Relaxed structures from a DFT study of interstitial H in amorphous Ga-Zn oxide (Ga:Zn = 1:5)

They can include metastable forms and reference structures, such as a clean host or a free molecule. Learned potentials proposed many of the starting structures, and made any amorphous part.

A periodic cell (Ga12HO78Zn60, charge +1), relaxed in r2SCAN:
151
Lattice="12.4148 0 0 0 12.4148 0 0 0 12.4148" pbc="T T T"
Ga 0.361 11.433 0.249
Zn 11.021 8.282 0.263
Zn 9.076 6.013 0.776
Zn 10.68 1.421 0.91
O 1.629 4.753 0.965
O 9.244 7.926 1.037
Zn 5.38 0.223 1.23
O 4.622 5.198 1.246
Zn 7.554 9.437 1.242
O 10.937 5.104 1.318
O 0.113 7.9 1.325
O 3.535 0.589 1.422
O 5.936 8.228 1.395
O 9.732 12.185 1.551
Zn 6.771 3.339 1.655
O 7.579 5.156 1.695
Zn 0.502 6.144 1.747
O 6.332 11.035 1.827
O 6.796 1.435 1.891
Zn 6.006 6.388 2.008
O 0.618 11.234 2.091
Ga 3.039 4.973 2.161
Zn 0.452 9.318 2.516
Zn 7.871 12.125 2.487
O 11.361 2.139 2.642
Zn 2.715 11.723 2.568
Ga 11.203 4.011 2.832
Zn 5.275 9.705 2.823
O 2.411 6.512 2.942
Zn 9.388 8.247 2.944
Zn 0.213 0.631 3.093
O 8.527 10.126 3.091
Zn 10.315 11.083 3.207
O 3.489 10.164 3.303
O 3.635 3.686 3.374
O 10.97 9.259 3.501
O 0.233 4.858 3.564
Zn 8.245 4.882 3.558
O 1.966 0.69 3.79
O 6.719 3.636 3.838
Zn 6.602 1.64 3.871
O 5.281 6.102 3.912
O 9.817 3.874 4.038
O 8.479 6.811 3.952
O 8.305 0.732 4.227
Zn 10.091 1.583 4.217
Ga 3.111 2.039 4.17
O 0.991 8.648 4.317
Ga 5.104 4.279 4.445
Zn 0.879 6.633 4.371
O 11.303 12.288 4.359
Zn 3.549 6.857 4.469
O 6.174 9.027 4.5
O 4.829 1.504 4.611
Zn 6.693 7.173 4.787
Zn 2.555 9.674 4.866
Zn 7.876 9.931 4.912
Ga 11.729 8.852 5.125
Zn 0.936 4.12 5.237
O 11.518 7.051 5.427
O 2.255 2.806 5.631
Zn 9.538 6.988 5.574
O 2.179 5.763 5.677
Zn 0.1 11.713 5.824
O 3.546 8.224 5.855
Zn 10.373 3.918 5.96
Zn 5.068 9.355 6.048
O 10.011 2.05 6.227
O 4.853 4.184 6.245
O 8.922 8.728 6.232
Zn 8.483 0.635 6.269
H 6.708 2.528 6.281
Zn 4.886 0.935 6.415
O 1.732 10.589 6.405
O 7.878 11.165 6.425
O 11.552 10.02 6.527
O 6.871 6.558 6.615
O 5.013 11.316 6.562
O 12.14 4.198 6.741
O 9.696 5.513 6.814
O 6.789 1.776 6.891
Zn 3.013 4.316 6.931
O 0.257 0.692 7.1
Zn 2.534 7.099 7.13
Zn 11.808 6.117 7.162
Zn 9.714 10.317 7.241
Zn 1.781 1.793 7.261
Zn 3.153 11.328 7.408
Zn 5.421 5.609 7.479
O 3.417 0.835 7.635
Ga 11.046 1.284 7.607
Zn 8.112 5.324 7.644
Zn 7.663 8.086 7.595
Ga 6.498 11.026 7.639
Zn 0.711 9.48 7.688
O 6.058 9.186 7.813
O 9.799 12.351 7.756
O 0.787 7.485 7.85
O 3.743 6.066 8.234
O 1.963 3.465 8.382
Zn 6.66 2.732 8.66
Zn 0.05 3.929 8.803
O 6.768 4.699 8.751
O 11.614 5.743 9.133
O 11.408 2.187 9.217
O 9.58 9.946 9.237
O 6.925 11.734 9.248
O 8.315 7.287 9.287
O 3.658 10.848 9.255
Zn 4.908 9.314 9.404
Zn 8.842 11.866 9.373
Zn 4.042 0.357 9.532
O 5.042 2.092 9.539
O 0.652 9.348 9.639
Zn 3.29 2.916 9.671
Ga 0.318 7.272 9.735
Zn 9.986 6.401 9.975
O 7.937 2.257 10.1
Zn 3.543 6.581 10.063
Zn 7.137 6.042 10.242
Zn 11.234 9.723 10.194
Zn 8.227 9.032 10.319
Zn 9.869 1.87 10.377
O 2.417 1.306 10.519
Zn 2.367 9.87 10.529
O 1.641 6.427 10.694
O 3.713 8.424 10.703
O 6.335 9.175 10.745
Zn 0.526 1.692 10.765
O 11.172 7.765 10.78
O 9.786 0.042 10.902
O 0.338 3.712 11.017
O 3.432 4.33 11.034
Zn 6.232 1.673 11.067
O 5.47 6.269 11.119
Zn 6.502 11.072 11.157
O 8.818 5.463 11.286
Zn 8.202 3.648 11.476
O 5.333 0.078 11.612
Ga 1.722 4.808 11.551
Ga 4.982 4.688 11.948
O 1.967 11.082 11.925
Zn 5.221 8.115 11.994
O 8.251 10.295 12.015
Zn 2.989 0.349 12.074
O 6.301 3.408 12.107
O 9.882 2.784 12.169
Zn 11.285 4.08 12.15
O 11.3 10.322 12.16
O 12.269 0.77 12.347
Ga 9.716 11.342 12.309

A periodic cell (Ga12HO78Zn60, charge +1), relaxed in HSE06:
151
Lattice="12.4148 0 0 0 12.4148 0 0 0 12.4148" pbc="T T T"
Zn 11.036 8.276 0.263
Ga 0.36 11.431 0.251
Zn 9.074 6.009 0.767
Zn 10.675 1.416 0.914
O 1.645 4.754 0.961
O 9.26 7.915 1.034
Zn 5.39 0.229 1.235
O 4.629 5.189 1.249
Zn 7.543 9.454 1.249
O 10.943 5.093 1.315
O 0.127 7.894 1.319
O 3.545 0.582 1.424
O 5.932 8.232 1.395
O 9.73 12.179 1.544
Zn 6.745 3.351 1.659
O 7.581 5.159 1.696
Zn 0.515 6.138 1.748
O 6.337 11.041 1.848
O 6.797 1.446 1.898
Zn 6.006 6.392 2.005
O 0.616 11.229 2.086
Ga 3.046 4.973 2.16
Zn 0.464 9.308 2.512
Zn 7.876 12.136 2.488
O 11.359 2.144 2.639
Zn 2.716 11.733 2.575
Ga 11.204 4.012 2.829
Zn 5.27 9.713 2.834
O 2.412 6.503 2.943
Zn 9.389 8.245 2.935
Zn 0.215 0.632 3.091
O 8.534 10.12 3.095
Zn 10.324 11.076 3.198
O 3.485 10.173 3.314
O 3.642 3.692 3.374
O 10.975 9.254 3.495
O 0.226 4.866 3.561
Zn 8.251 4.883 3.552
O 1.968 0.715 3.774
O 6.715 3.647 3.836
Zn 6.604 1.655 3.87
O 5.283 6.106 3.914
O 9.824 3.881 4.034
O 8.48 6.812 3.958
O 8.304 0.734 4.229
Zn 10.096 1.577 4.221
Ga 3.118 2.047 4.168
O 0.986 8.643 4.316
Ga 5.106 4.287 4.442
Zn 0.876 6.633 4.38
O 11.309 12.285 4.351
Zn 3.548 6.855 4.468
O 6.175 9.028 4.51
O 4.828 1.507 4.61
Zn 6.698 7.175 4.788
Zn 2.545 9.667 4.87
Zn 7.875 9.929 4.915
Ga 11.727 8.851 5.115
Zn 0.934 4.124 5.233
O 11.514 7.059 5.432
O 2.253 2.812 5.621
Zn 9.539 6.987 5.58
O 2.177 5.763 5.676
Zn 0.089 11.714 5.838
O 3.546 8.227 5.852
Zn 10.371 3.919 5.96
Zn 5.075 9.345 6.058
O 10.015 2.05 6.226
O 4.851 4.188 6.236
O 8.917 8.725 6.236
Zn 8.483 0.637 6.269
H 6.691 2.529 6.286
Zn 4.888 0.92 6.406
O 1.728 10.587 6.411
O 7.881 11.164 6.43
O 11.55 10.014 6.515
O 6.858 6.566 6.62
O 5.018 11.311 6.571
O 12.139 4.202 6.733
O 9.69 5.508 6.813
O 6.787 1.779 6.889
Zn 3.01 4.313 6.922
O 0.249 0.701 7.099
Zn 2.537 7.094 7.127
Zn 1.78 1.797 7.249
Zn 11.807 6.115 7.163
Zn 9.716 10.311 7.241
Zn 3.154 11.325 7.407
Zn 5.418 5.593 7.484
O 3.41 0.83 7.619
Ga 11.043 1.289 7.608
Zn 8.097 5.339 7.628
Zn 7.656 8.088 7.598
Ga 6.505 11.021 7.639
Zn 0.7 9.472 7.682
O 6.057 9.191 7.822
O 9.801 12.355 7.752
O 0.79 7.482 7.852
O 3.744 6.072 8.235
O 1.967 3.46 8.379
Zn 6.662 2.727 8.663
O 6.77 4.693 8.747
Zn 0.046 3.925 8.797
O 11.613 5.744 9.134
O 11.396 2.194 9.211
O 9.58 9.938 9.237
O 6.935 11.723 9.245
O 8.308 7.288 9.291
O 3.65 10.852 9.256
Zn 4.906 9.331 9.417
Zn 8.854 11.853 9.366
Zn 4.017 0.369 9.512
O 5.036 2.094 9.531
O 0.647 9.342 9.631
Zn 3.285 2.921 9.684
Ga 0.317 7.267 9.73
Zn 9.984 6.409 9.976
O 7.934 2.257 10.102
Zn 3.537 6.579 10.065
Zn 7.14 6.029 10.238
Zn 11.236 9.715 10.2
Zn 8.218 9.033 10.325
Zn 9.867 1.861 10.381
O 2.43 1.307 10.534
Zn 2.358 9.864 10.527
O 1.633 6.423 10.693
O 3.709 8.421 10.7
Zn 0.544 1.696 10.791
O 11.178 7.761 10.777
O 6.328 9.19 10.755
O 9.777 0.036 10.904
O 0.348 3.709 11.027
O 3.435 4.343 11.036
Zn 6.216 1.686 11.062
O 5.477 6.269 11.126
Zn 6.51 11.086 11.152
O 8.82 5.452 11.279
Zn 8.204 3.637 11.478
O 5.342 0.084 11.623
Ga 1.725 4.811 11.552
Ga 4.983 4.695 11.949
O 1.958 11.078 11.921
Zn 5.217 8.117 11.99
O 8.253 10.295 12.02
Zn 3.011 0.32 12.076
O 6.298 3.416 12.107
O 9.885 2.777 12.167
Zn 11.285 4.069 12.15
O 11.3 10.325 12.159
O 12.264 0.762 12.349
Ga 9.717 11.337 12.306

A periodic cell (Ga12HO78Zn60, charge -1), relaxed in r2SCAN:
151
Lattice="12.4148 0 0 0 12.4148 0 0 0 12.4148" pbc="T T T"
Zn 11.037 8.287 0.257
Ga 0.406 11.449 0.262
Zn 9.132 6.016 0.781
Zn 10.697 1.458 0.927
O 1.646 4.789 0.971
O 9.265 7.926 1.046
O 4.631 5.221 1.235
Zn 5.407 0.29 1.264
O 10.962 5.077 1.343
O 0.109 7.878 1.346
Zn 7.556 9.459 1.276
O 3.546 0.593 1.417
O 5.939 8.243 1.43
Zn 6.816 3.349 1.598
O 9.756 12.191 1.588
O 7.605 5.183 1.655
Zn 0.392 6.081 1.719
O 6.828 1.463 1.927
O 6.326 11.065 1.869
Zn 6.022 6.39 2.02
O 0.659 11.209 2.099
Ga 3.045 5.027 2.161
Zn 0.45 9.298 2.539
Zn 7.876 12.145 2.517
Zn 2.743 11.72 2.56
O 11.372 2.119 2.686
Ga 11.197 3.99 2.848
Zn 5.294 9.709 2.876
O 2.444 6.551 2.975
Zn 9.385 8.211 2.965
Zn 0.23 0.599 3.099
O 8.52 10.091 3.102
Zn 10.298 11.056 3.228
O 3.489 10.154 3.303
O 3.609 3.715 3.362
Zn 8.255 4.877 3.534
O 10.965 9.234 3.515
O 0.237 4.855 3.554
O 1.989 0.692 3.778
O 6.709 3.674 3.756
Zn 6.665 1.707 3.938
O 5.289 6.081 3.909
O 8.48 6.787 3.976
O 9.822 3.89 4.07
O 8.328 0.737 4.238
Zn 10.129 1.552 4.248
Ga 3.095 2.071 4.163
Zn 0.891 6.638 4.34
O 0.979 8.648 4.348
Ga 5.102 4.242 4.445
O 11.33 12.242 4.358
Zn 3.577 6.835 4.513
O 6.175 8.977 4.524
O 4.841 1.628 4.605
Zn 6.685 7.127 4.827
Zn 2.58 9.645 4.876
Zn 7.891 9.843 4.944
Ga 11.701 8.812 5.15
Zn 0.871 4.14 5.251
O 11.502 7.008 5.423
O 2.193 2.819 5.605
Zn 9.505 6.882 5.645
O 2.136 5.781 5.696
Zn 0.09 11.684 5.845
O 3.576 8.219 5.879
Zn 10.287 3.911 6.048
O 10.081 2.004 6.208
O 4.768 4.25 6.229
Zn 5.146 9.31 6.153
Zn 8.469 0.639 6.302
O 8.94 8.633 6.261
Zn 4.933 0.948 6.376
O 1.726 10.572 6.398
O 7.987 11.075 6.409
O 11.534 9.996 6.54
O 4.991 11.251 6.505
O 6.865 6.481 6.642
O 12.103 4.186 6.764
H 7.674 3.25 6.851
Zn 2.954 4.329 6.91
O 9.633 5.498 6.961
O 0.268 0.652 7.133
Zn 2.519 7.121 7.137
O 6.71 0.945 7.185
Zn 1.76 1.802 7.242
Zn 7.875 4.804 7.241
Zn 11.769 6.11 7.175
Zn 9.683 10.274 7.26
Zn 3.187 11.314 7.351
O 3.388 0.833 7.535
Zn 5.382 5.568 7.55
Ga 11.061 1.265 7.636
Zn 7.658 8.015 7.631
Ga 6.547 11.341 7.576
Zn 0.706 9.493 7.695
O 6.157 9.264 7.848
O 9.821 12.344 7.791
O 0.771 7.505 7.856
O 3.707 6.105 8.27
Zn 6.756 2.575 8.374
O 1.952 3.47 8.378
Zn 0.032 3.93 8.821
O 6.66 4.688 8.833
O 11.636 5.763 9.138
O 11.406 2.194 9.234
O 3.675 10.917 9.241
O 9.622 9.927 9.258
Zn 3.993 0.436 9.421
O 5.055 2.118 9.425
O 8.282 7.36 9.428
Zn 5.006 9.438 9.404
O 6.997 11.566 9.354
Zn 8.878 11.849 9.394
Zn 3.327 2.973 9.646
O 0.678 9.384 9.643
Ga 0.321 7.283 9.739
Zn 9.962 6.458 9.886
O 7.946 2.266 10.008
Zn 6.935 6.157 9.994
Zn 3.523 6.67 10.079
Zn 11.264 9.748 10.213
Zn 8.196 9.135 10.344
Zn 9.855 1.849 10.397
O 2.43 1.363 10.519
Zn 2.396 9.93 10.493
O 1.643 6.455 10.721
O 3.739 8.503 10.683
Zn 0.54 1.76 10.838
O 11.191 7.788 10.773
O 9.883 0.01 10.899
Zn 6.243 1.725 10.935
O 6.322 9.226 10.854
O 0.271 3.762 11.042
O 3.412 4.326 11.059
O 5.438 6.327 11.145
Zn 6.494 11.129 11.241
Zn 8.18 3.724 11.301
O 9.299 5.295 11.344
Ga 1.69 4.817 11.559
O 5.359 0.177 11.653
Zn 11.016 4.234 11.947
Ga 4.981 4.715 11.931
O 2.006 11.12 11.915
Zn 3.079 0.369 12.033
Zn 5.195 8.159 12.034
O 6.328 3.456 12.05
O 8.272 10.341 12.077
O 9.817 2.72 12.188
O 11.341 10.331 12.193
Ga 9.757 11.361 12.343
O 12.309 0.789 12.402

A periodic cell (Ga12HO78Zn60, charge -1), relaxed in HSE06:
151
Lattice="12.4148 0 0 0 12.4148 0 0 0 12.4148" pbc="T T T"
Zn 11.056 8.281 0.256
Ga 0.405 11.447 0.264
Zn 9.132 6.007 0.776
Zn 10.693 1.453 0.927
O 1.662 4.79 0.966
O 9.29 7.909 1.042
O 4.637 5.209 1.242
Zn 5.416 0.296 1.266
O 10.97 5.066 1.34
O 0.128 7.869 1.339
Zn 7.539 9.483 1.285
O 3.555 0.586 1.416
O 5.933 8.253 1.432
Zn 6.79 3.363 1.601
O 9.753 12.185 1.58
O 7.604 5.188 1.657
Zn 0.398 6.069 1.717
O 6.826 1.477 1.931
O 6.329 11.076 1.893
Zn 6.018 6.398 2.017
O 0.657 11.203 2.093
Ga 3.05 5.024 2.162
Zn 0.465 9.286 2.534
Zn 7.88 12.162 2.516
Zn 2.742 11.732 2.567
O 11.365 2.123 2.684
Ga 11.198 3.988 2.845
Zn 5.287 9.718 2.89
O 2.446 6.541 2.977
Zn 9.388 8.209 2.951
Zn 0.228 0.6 3.096
O 8.526 10.083 3.103
Zn 10.306 11.046 3.216
O 3.483 10.164 3.313
O 3.618 3.718 3.364
Zn 8.257 4.88 3.53
O 10.972 9.229 3.507
O 0.231 4.86 3.55
O 1.987 0.719 3.759
O 6.702 3.685 3.758
Zn 6.659 1.722 3.933
O 5.291 6.09 3.911
O 8.481 6.79 3.977
O 9.826 3.901 4.061
O 8.321 0.742 4.239
Ga 3.104 2.077 4.162
Zn 10.128 1.54 4.251
Zn 0.893 6.637 4.348
O 0.977 8.644 4.346
O 11.332 12.238 4.349
Ga 5.102 4.26 4.442
Zn 3.577 6.839 4.51
O 6.176 8.976 4.534
O 4.835 1.607 4.601
Zn 6.693 7.127 4.832
Zn 2.572 9.643 4.883
Zn 7.892 9.836 4.944
Ga 11.701 8.81 5.137
Zn 0.873 4.142 5.244
O 11.501 7.015 5.425
O 2.194 2.823 5.595
Zn 9.507 6.883 5.643
O 2.136 5.779 5.695
O 3.572 8.221 5.877
Zn 0.076 11.684 5.858
Zn 10.287 3.908 6.038
O 10.075 2.005 6.205
O 4.768 4.251 6.221
Zn 5.15 9.298 6.162
Zn 8.464 0.63 6.303
O 8.935 8.626 6.264
Zn 4.934 0.922 6.368
O 1.721 10.572 6.405
O 7.991 11.066 6.411
O 11.531 9.988 6.525
O 4.99 11.237 6.517
O 6.86 6.48 6.646
O 12.103 4.188 6.752
H 7.679 3.247 6.883
Zn 2.955 4.321 6.898
O 9.634 5.492 6.95
O 0.256 0.667 7.124
Zn 2.524 7.111 7.135
O 6.706 0.925 7.184
Zn 1.76 1.802 7.229
Zn 11.767 6.105 7.172
Zn 7.883 4.821 7.28
Zn 9.684 10.263 7.26
Zn 3.185 11.311 7.354
O 3.381 0.828 7.522
Ga 11.053 1.274 7.631
Zn 5.382 5.553 7.553
Zn 7.652 8.01 7.632
Ga 6.553 11.33 7.572
Zn 0.694 9.483 7.686
O 9.825 12.347 7.785
O 0.776 7.501 7.857
O 6.153 9.259 7.855
O 3.715 6.116 8.273
Zn 6.766 2.56 8.374
O 1.956 3.467 8.373
Zn 0.028 3.925 8.811
O 6.661 4.709 8.851
O 11.635 5.764 9.135
O 11.389 2.206 9.22
O 3.668 10.923 9.244
O 9.627 9.923 9.258
O 7.011 11.546 9.345
Zn 3.975 0.448 9.404
O 5.05 2.122 9.413
O 8.279 7.368 9.436
Zn 5.004 9.454 9.413
Zn 8.892 11.838 9.385
O 0.674 9.381 9.632
Zn 3.324 2.98 9.655
Ga 0.321 7.276 9.731
Zn 9.963 6.462 9.9
O 7.944 2.26 10.012
Zn 6.927 6.176 10.007
Zn 3.517 6.674 10.082
Zn 11.269 9.741 10.218
Zn 8.184 9.143 10.342
Zn 9.856 1.841 10.396
O 2.445 1.366 10.533
Zn 2.387 9.928 10.49
O 1.636 6.451 10.717
O 3.732 8.505 10.681
O 11.203 7.784 10.77
O 9.871 0.007 10.904
Zn 6.223 1.746 10.931
Zn 0.566 1.768 10.872
O 6.311 9.242 10.864
O 0.28 3.76 11.051
O 3.414 4.335 11.062
O 5.434 6.335 11.162
Zn 6.506 11.145 11.23
Zn 8.183 3.707 11.307
O 9.296 5.286 11.341
Ga 1.694 4.82 11.559
O 5.37 0.185 11.659
Zn 11.014 4.228 11.947
Ga 4.979 4.724 11.934
O 1.996 11.119 11.911
Zn 3.097 0.344 12.035
Zn 5.184 8.173 12.034
O 6.323 3.47 12.05
O 8.272 10.34 12.082
O 9.822 2.715 12.182
O 11.34 10.334 12.191
Ga 9.756 11.354 12.339
O 12.306 0.781 12.405

A periodic cell (Ga12HO78Zn60, charge -1), relaxed in r2SCAN:
151
Lattice="12.4148 0 0 0 12.4148 0 0 0 12.4148" pbc="T T T"
Zn 11.036 8.291 0.237
Ga 0.408 11.443 0.248
Zn 9.133 6.032 0.764
Zn 10.707 1.453 0.928
O 1.638 4.809 0.96
O 9.268 7.939 1.042
O 4.609 5.287 1.194
Zn 5.397 0.272 1.269
O 10.96 5.088 1.329
O 0.11 7.889 1.326
Zn 7.562 9.458 1.261
O 3.538 0.599 1.417
O 5.951 8.235 1.389
Zn 6.797 3.346 1.603
O 7.619 5.192 1.642
O 9.761 12.19 1.576
Zn 0.377 6.092 1.712
O 6.83 1.442 1.908
O 6.333 11.055 1.852
Zn 6.038 6.391 2.005
Ga 3.039 5.057 2.143
O 0.659 11.216 2.087
Zn 0.454 9.303 2.523
Zn 7.881 12.151 2.503
Zn 2.735 11.723 2.557
O 11.379 2.13 2.679
Ga 11.199 4.002 2.837
Zn 5.291 9.709 2.844
O 2.447 6.574 2.972
Zn 9.387 8.225 2.963
Zn 0.231 0.608 3.088
O 8.526 10.108 3.098
Zn 10.305 11.07 3.223
O 3.6 3.724 3.322
O 3.494 10.159 3.292
O 0.24 4.869 3.539
Zn 8.249 4.873 3.537
O 10.972 9.248 3.503
O 6.675 3.674 3.662
O 1.988 0.695 3.779
Zn 6.667 1.711 3.924
O 5.293 6.089 3.894
O 8.481 6.795 3.976
Ga 3.088 2.086 4.143
O 9.829 3.9 4.06
O 8.334 0.758 4.226
Zn 10.133 1.578 4.249
Zn 0.893 6.651 4.329
O 0.99 8.668 4.333
Ga 5.093 4.24 4.406
O 11.333 12.258 4.354
Zn 3.583 6.847 4.508
O 6.172 9.014 4.507
O 4.837 1.655 4.593
Zn 6.683 7.165 4.793
Zn 2.589 9.654 4.87
Zn 7.883 9.893 4.935
Ga 11.716 8.835 5.137
Zn 0.84 4.152 5.251
O 11.514 7.031 5.401
O 2.179 2.835 5.584
Zn 9.52 6.932 5.635
O 2.132 5.792 5.687
Zn 0.102 11.698 5.833
O 3.59 8.232 5.88
H 7.875 3.535 6.147
Zn 10.208 3.942 6.069
Zn 5.147 9.352 6.135
O 10.09 2.012 6.219
O 4.758 4.24 6.188
O 8.932 8.685 6.244
Zn 8.471 0.694 6.302
Zn 4.949 1.016 6.383
O 1.741 10.587 6.393
O 7.974 11.14 6.398
O 11.545 10.012 6.531
O 5.011 11.311 6.495
O 6.828 6.559 6.626
O 12.063 4.19 6.75
Zn 2.946 4.336 6.891
Zn 7.86 4.853 7.001
O 9.661 5.6 7.006
O 0.28 0.651 7.139
Zn 2.518 7.127 7.127
O 6.734 1.091 7.182
Zn 1.766 1.811 7.222
Zn 11.749 6.121 7.166
Zn 9.689 10.311 7.241
Zn 3.198 11.35 7.334
O 3.406 0.867 7.544
Zn 5.378 5.571 7.477
Ga 11.072 1.265 7.636
Zn 7.669 8.049 7.626
Ga 6.548 11.355 7.578
Zn 0.716 9.505 7.687
O 0.77 7.514 7.844
O 6.169 9.316 7.829
O 9.832 12.344 7.799
O 3.714 6.08 8.237
O 1.941 3.477 8.361
Zn 6.689 2.563 8.469
O 6.733 4.579 8.633
Zn 0.024 3.934 8.801
O 11.653 5.76 9.141
O 11.404 2.195 9.238
O 9.598 9.92 9.243
O 3.665 10.913 9.225
O 6.975 11.645 9.342
Zn 3.975 0.429 9.442
O 8.264 7.324 9.401
Zn 5.002 9.437 9.38
Zn 8.869 11.844 9.392
O 5.015 2.116 9.505
O 0.673 9.387 9.636
Zn 3.282 2.969 9.657
Ga 0.315 7.293 9.728
Zn 9.959 6.438 9.841
Zn 6.987 6.001 9.884
Zn 3.522 6.639 10.048
O 7.93 2.265 10.063
Zn 11.251 9.749 10.192
Zn 8.204 9.088 10.342
Zn 9.847 1.848 10.396
O 2.405 1.356 10.524
Zn 2.404 9.907 10.487
O 3.758 8.473 10.647
O 1.641 6.473 10.709
Zn 0.516 1.761 10.826
O 11.17 7.791 10.75
O 6.33 9.231 10.816
O 9.885 0.008 10.889
Zn 6.231 1.703 10.993
O 0.271 3.767 11.037
O 3.403 4.36 11.037
O 5.505 6.274 11.052
Zn 6.501 11.122 11.225
O 9.289 5.292 11.327
Zn 8.193 3.699 11.381
Ga 1.678 4.837 11.551
O 5.341 0.143 11.66
Zn 11.02 4.246 11.934
Ga 4.978 4.723 11.915
O 2.011 11.102 11.908
Zn 3.065 0.361 12.036
Zn 5.244 8.108 11.975
O 6.311 3.453 12.07
O 8.277 10.334 12.056
O 9.833 2.721 12.192
O 11.342 10.33 12.174
Ga 9.759 11.358 12.332
O 12.31 0.783 12.395

A periodic cell (Ga12HO78Zn60, charge -1), relaxed in HSE06:
151
Lattice="12.4148 0 0 0 12.4148 0 0 0 12.4148" pbc="T T T"
Zn 11.052 8.286 0.235
Ga 0.405 11.441 0.249
Zn 9.13 6.023 0.76
Zn 10.705 1.448 0.928
O 1.652 4.81 0.957
O 9.29 7.923 1.037
O 4.613 5.277 1.2
Zn 5.405 0.277 1.27
O 10.966 5.077 1.327
O 0.126 7.879 1.32
Zn 7.548 9.479 1.271
O 3.547 0.593 1.416
O 5.948 8.242 1.39
Zn 6.774 3.358 1.611
O 7.618 5.194 1.648
O 9.758 12.184 1.568
Zn 0.379 6.08 1.709
O 6.828 1.455 1.915
O 6.337 11.065 1.875
Zn 6.035 6.398 2.001
Ga 3.042 5.055 2.144
O 0.657 11.211 2.081
Zn 0.469 9.293 2.517
Zn 7.886 12.168 2.503
Zn 2.733 11.735 2.564
O 11.374 2.133 2.676
Ga 11.199 3.999 2.835
Zn 9.392 8.224 2.949
Zn 5.285 9.72 2.858
O 2.448 6.564 2.975
Zn 0.231 0.611 3.087
O 8.533 10.1 3.099
Zn 10.313 11.062 3.211
O 3.608 3.728 3.325
O 3.489 10.17 3.302
O 0.231 4.875 3.536
Zn 8.251 4.874 3.539
O 10.98 9.245 3.494
O 6.668 3.684 3.668
O 1.987 0.72 3.762
Zn 6.662 1.724 3.925
O 5.295 6.1 3.896
O 8.484 6.798 3.977
Ga 3.096 2.092 4.144
O 9.833 3.905 4.052
O 8.329 0.76 4.227
Zn 10.133 1.568 4.254
Zn 0.894 6.651 4.337
O 0.99 8.665 4.329
O 11.338 12.254 4.345
Ga 5.094 4.259 4.403
Zn 3.582 6.851 4.506
O 6.173 9.016 4.515
O 4.831 1.636 4.591
Zn 6.692 7.168 4.796
Zn 2.581 9.652 4.876
Zn 7.884 9.892 4.935
Ga 11.719 8.835 5.123
Zn 0.837 4.152 5.245
O 11.516 7.041 5.401
O 2.177 2.838 5.574
Zn 9.526 6.939 5.632
O 2.13 5.79 5.687
Zn 0.09 11.699 5.846
O 3.587 8.235 5.878
H 7.898 3.549 6.147
Zn 10.2 3.94 6.061
Zn 5.152 9.341 6.143
O 10.089 2.008 6.218
O 4.755 4.243 6.178
O 8.928 8.684 6.246
Zn 8.466 0.691 6.305
Zn 4.953 0.994 6.377
O 1.738 10.586 6.399
O 7.976 11.136 6.402
O 11.544 10.005 6.517
O 5.011 11.299 6.508
O 6.819 6.564 6.628
O 12.059 4.189 6.74
Zn 2.943 4.33 6.878
Zn 7.866 4.874 7.024
O 9.667 5.605 6.998
O 0.272 0.664 7.133
Zn 2.521 7.118 7.124
O 6.732 1.09 7.18
Zn 1.767 1.811 7.212
Zn 11.745 6.116 7.163
Zn 9.692 10.304 7.241
Zn 3.197 11.347 7.339
O 3.401 0.862 7.534
Zn 5.374 5.56 7.475
Ga 11.067 1.27 7.635
Zn 7.666 8.046 7.627
Ga 6.552 11.342 7.576
Zn 0.706 9.496 7.68
O 0.774 7.511 7.845
O 6.167 9.313 7.836
O 9.838 12.344 7.796
O 3.72 6.092 8.239
O 1.945 3.474 8.357
Zn 6.689 2.558 8.473
O 6.73 4.586 8.638
Zn 0.021 3.93 8.79
O 11.654 5.759 9.14
O 11.393 2.201 9.23
O 9.6 9.914 9.245
O 3.659 10.917 9.229
O 6.984 11.634 9.332
Zn 3.957 0.44 9.427
O 8.262 7.325 9.407
Zn 5 9.451 9.39
Zn 8.88 11.831 9.384
O 5.009 2.12 9.499
O 0.67 9.383 9.627
Zn 3.276 2.974 9.669
Ga 0.316 7.285 9.72
Zn 6.983 6.007 9.89
Zn 9.961 6.438 9.854
O 7.927 2.265 10.063
Zn 3.517 6.641 10.05
Zn 11.254 9.74 10.197
Zn 8.196 9.088 10.345
Zn 9.845 1.84 10.394
O 2.415 1.356 10.536
Zn 2.396 9.904 10.486
O 3.753 8.472 10.647
O 1.636 6.468 10.706
O 11.181 7.785 10.747
Zn 0.531 1.768 10.848
O 6.323 9.244 10.823
O 9.866 0.005 10.895
Zn 6.214 1.721 10.991
O 0.279 3.766 11.046
O 3.405 4.368 11.043
O 5.506 6.276 11.063
Zn 6.514 11.135 11.215
O 9.28 5.283 11.324
Zn 8.197 3.679 11.393
Ga 1.681 4.839 11.552
O 5.354 0.149 11.667
Zn 11.018 4.24 11.935
Ga 4.976 4.73 11.919
O 2.001 11.099 11.906
Zn 3.076 0.339 12.04
Zn 5.238 8.118 11.973
O 6.307 3.463 12.074
O 8.277 10.331 12.062
O 9.838 2.715 12.187
O 11.34 10.333 12.172
Ga 9.757 11.352 12.329
O 12.305 0.774 12.393
